Relaxed surfaces of KErTe2 (R-3m)

Miller indices refer to the conventional cell with roughly a = 4.4 Å, c = 24.6 Å. A slab's termination, or an adsorbate's site, needn't be the most stable one. Unless it was free, the lattice is the bulk crystal's, which may come from another functional.

A (10-14) slab (5 Er, 5 K and 10 Te atoms), relaxed in r2SCAN+rVV10:
20
Lattice="4.4193 0 0 0 9.5724 0 0 0 28.8632" pbc="T T F"
Te 0 6.161 7.687
K 2.21 3.423 7.769
Te 0 0.68 8.104
Er 2.21 8.114 8.232
K 0 5.472 11.135
Er 0 0.747 11.179
Te 2.21 8.167 11.154
Te 2.21 2.83 11.341
Te 0 0.638 14.253
Er 2.21 2.746 14.432
K 2.21 7.532 14.432
Te 0 4.854 14.611
Te 2.21 2.662 17.522
K 0 0.02 17.728
Er 0 4.745 17.684
Te 2.21 6.897 17.71
Er 2.21 6.95 20.631
Te 0 4.812 20.759
K 2.21 2.069 21.094
Te 0 8.903 21.176

A (10-17) slab (12 Er, 12 K and 24 Te atoms), relaxed in r2SCAN+rVV10:
48
Lattice="8.8387 0 0 -2.2097 12.0557 0 0 0 30.9865" pbc="T T F"
K 6.627 11.66 7.791
Te 0.026 9.375 8.674
Te 4.394 9.372 8.673
Te -0.004 5.337 9.357
Te 4.424 5.362 9.372
Er 2.206 7.379 9.373
Er 6.633 7.398 9.391
K 2.247 2.886 10.319
K 6.593 2.885 10.324
Te 0 0.341 11.164
Te 4.419 0.321 11.19
Er 0.016 10.323 11.591
Er 4.403 10.321 11.586
Te 2.208 8.235 12.165
Te 6.631 8.253 12.181
K -0.004 5.645 12.901
K 4.424 5.655 12.912
Te 2.21 3.152 13.812
Te 6.628 3.152 13.814
Er -0.002 1.074 14.197
Er 4.421 1.058 14.179
Te -0.01 11.044 14.579
Te 4.429 11.041 14.577
K 2.207 8.508 15.489
K 6.632 8.502 15.498
Te 0.01 5.966 16.408
Te 4.41 5.969 16.41
Er 2.212 3.88 16.79
Er 6.627 3.896 16.808
Te -0.001 1.802 17.175
Te 4.42 1.802 17.172
K 0.004 11.365 18.085
K 4.415 11.355 18.075
Te 2.208 8.757 18.806
Te 6.631 8.775 18.821
Er -0.016 6.687 19.396
Er 4.436 6.689 19.4
Te 2.21 4.614 19.822
Te 6.629 4.634 19.796
K -0.037 2.068 20.668
K 4.455 2.069 20.663
Er 2.206 9.612 21.596
Er 6.633 9.631 21.613
Te 4.415 11.649 21.615
Te 0.004 11.674 21.63
Te -0.026 7.635 22.313
Te 4.445 7.638 22.313
K 2.212 5.351 23.196

A (10-11) slab (8 Er, 8 K and 16 Te atoms), relaxed in r2SCAN+rVV10:
32
Lattice="8.4913 0 0 2.3001 8.5341 0 0 0 30.6825" pbc="T T F"
K 2.543 8.493 7.702
Te 3.19 1.423 8.541
Te 4.279 5.716 8.571
Er 5.162 3.206 9.865
Er 6.324 7.429 9.874
Te 6.589 0.522 10.573
Te 7.689 4.784 10.618
K 1.131 2.033 11.378
K 2.243 6.215 11.399
Te 4.096 3.462 12.576
Te 5.243 7.753 12.572
Er 6.563 5.1 13.448
Er 5.426 0.823 13.453
Te 7.776 2.483 14.434
Te 8.934 6.745 14.427
K 2.302 3.952 15.344
K 3.449 8.229 15.338
Te 4.165 1.164 16.249
Te 5.308 5.437 16.256
Er 6.515 2.824 17.23
Er 7.678 7.081 17.234
Te 7.845 0.185 18.106
Te 8.999 4.428 18.11
K 2.319 1.615 19.304
K 3.507 5.966 19.283
Te 5.352 3.125 20.11
Te 6.552 7.397 20.064
Er 6.779 0.441 20.817
Er 7.917 4.752 20.809
Te 8.751 2.224 22.141
Te 9.963 6.466 22.111
K 3.207 3.689 22.98

A (0001) slab (4 Er, 4 K and 8 Te atoms), relaxed in r2SCAN+rVV10:
16
Lattice="4.4193 0 0 0 7.6545 0 0 0 31.7577" pbc="T T F"
K 0 0 8.152
Te 0 2.604 10.101
Te 2.21 6.329 10.133
Er 2.21 1.303 11.789
Er 0 5.079 11.85
Te 0 0.005 13.496
Te 2.21 3.821 13.535
K 0 2.529 15.898
K 2.21 6.402 15.86
Te 0 5.109 18.222
Te 2.21 1.27 18.262
Er 2.21 3.851 19.907
Er 0 7.627 19.969
Te 0 2.602 21.625
Te 2.21 6.326 21.656
K 2.21 1.275 23.606

A (11-26) slab (7 Er, 7 K and 14 Te atoms), relaxed in r2SCAN+rVV10:
28
Lattice="7.6545 0 0 2.5515 9.2261 0 0 0 28.8224" pbc="T T F"
Te 5.285 7.436 7.739
K 6.359 4.211 8.385
Er 7.688 8.334 9.026
Te 7.437 0.896 9.246
Te 9.026 5.897 9.772
K 2.496 2.791 10.449
Er 3.852 7.599 10.369
Te 6.34 8.999 11.505
Te 5.084 4.991 11.607
K 6.377 1.85 12.454
Er 7.67 6.384 12.532
Te 2.563 7.916 13.247
Te 1.293 3.863 13.586
K 2.552 0.759 14.411
Er 3.827 5.372 14.411
Te 6.361 6.88 15.236
Te 5.091 2.828 15.576
Er 7.639 4.359 16.29
K 8.932 8.893 16.369
Te 2.571 5.753 17.215
Te 1.314 1.744 17.317
K 5.158 7.952 18.373
Er 3.803 3.145 18.454
Te 6.283 4.847 19.051
Te 5.321 0.621 19.577
Er 7.621 2.41 19.796
K 8.95 6.533 20.437
Te 2.37 3.308 21.083

A (21-31) slab (16 Er, 16 K and 32 Te atoms), relaxed in r2SCAN+rVV10:
64
Lattice="11.6924 0 0 5.011 16.2264 0 0 0 27.1121" pbc="T T F"
K 16.279 16.111 7.73
Te 11.635 5.015 7.776
Te 14.019 13.605 8.003
Te 6.863 2.333 8.709
Te 9.292 10.574 8.725
K 6.663 8.038 8.93
Er 9.34 3.792 9.037
Er 11.786 12.023 9.025
K 9.334 16.145 9.016
Te 4.108 5.602 9.452
Te 6.571 13.877 9.49
Er 1.642 4.124 10.046
K 11.049 7.832 10.052
Er 4.077 12.375 10.112
Te 13.514 10.292 10.513
Te 11.016 2.034 10.594
K 13.323 16.083 10.629
Te 8.389 5.628 11.066
Te 10.827 13.767 11.142
Er 5.812 3.85 11.187
Er 8.287 12.002 11.226
Te 3.341 2.089 11.62
Te 5.795 10.281 11.573
K 3.433 7.71 12.028
K 5.982 15.843 12.246
Te 12.435 5.526 12.468
Te 14.944 13.696 12.588
Er 9.962 3.726 12.995
Er 12.468 11.851 12.97
Te 7.452 2.098 13.241
Te 9.962 10.221 13.155
K 7.526 7.782 13.471
K 10.012 15.87 13.641
Te 5.076 5.327 13.871
Te 7.576 13.431 13.957
Er 2.565 3.7 14.117
Er 5.071 11.801 14.142
Te 14.287 9.955 14.524
Te 11.785 1.9 14.644
K 11.557 7.809 14.866
K 14.106 15.941 15.084
Te 9.187 5.336 15.492
Te 11.744 13.371 15.539
Er 6.716 3.576 15.925
Er 9.252 11.65 15.886
Te 4.138 1.797 16.046
Te 6.711 9.884 15.97
Te 13.204 5.392 16.518
K 4.216 7.568 16.483
Te 15.717 13.359 16.599
Er 13.462 11.276 17
Er 10.885 3.301 17.066
K 6.49 15.82 17.06
Te 10.968 9.775 17.622
Te 8.42 1.823 17.66
Er 3.187 3.634 18.075
K 8.205 7.507 18.096
Er 5.753 11.629 18.087
K 10.875 15.614 18.182
Te 5.664 5.092 18.403
Te 8.247 13.078 18.387
Te 3.519 10.047 19.109
Te 0.893 2.41 19.336
K 12.952 7.54 19.382

A (01-12) slab (4 Er, 4 K and 8 Te atoms), relaxed in r2SCAN+rVV10:
16
Lattice="4.4193 0 0 0 8.4913 0 0 0 29.9637" pbc="T T F"
Te 0 0.944 7.798
K 0 6.332 9.269
Er 2.21 1.654 9.578
Te 0 3.22 11.176
Te 2.21 7.923 11.512
Er 0 0.836 13.154
K 2.21 4.972 13.173
Te 2.21 2.009 14.889
Te 0 6.924 15.074
K 0 3.961 16.791
Er 2.21 8.097 16.809
Te 0 1.009 18.451
Te 2.21 5.713 18.788
Er 0 7.278 20.385
K 2.21 2.6 20.694
Te 2.21 7.989 22.166
